Relaxed point defects in Ca3RhNi8 (R-3m)

Each is one defect in a periodic cell, named by the atoms that it adds and removes. Nearby atoms may have rearranged, and its site needn't be the most stable one. Unless it was free, the lattice is the bulk crystal's, which may come from another functional.

One interstitial H atom (Ca3HNi8Rh, net moment 3.6 μB), relaxed in r2SCAN with the lattice free:
13
Lattice="2.489 4.311 0 2.489 -4.311 0 0 11.496 -8.2723" pbc="T T T"
Ni 2.49 12.984 -8.27
Ca 2.49 7.236 -8.242
Ni 1.281 9.412 -6.336
Ni 3.699 9.412 -6.336
Ni 2.49 11.506 -6.336
H 2.49 4.362 -5.623
Ca 2.49 7.236 -4.782
Rh 2.49 1.488 -4.092
Ca 2.49 4.362 -3.38
Ni 2.49 0.053 -1.92
Ni 1.247 2.206 -1.92
Ni 3.733 2.206 -1.92
Ni 2.49 -1.386 -0.014
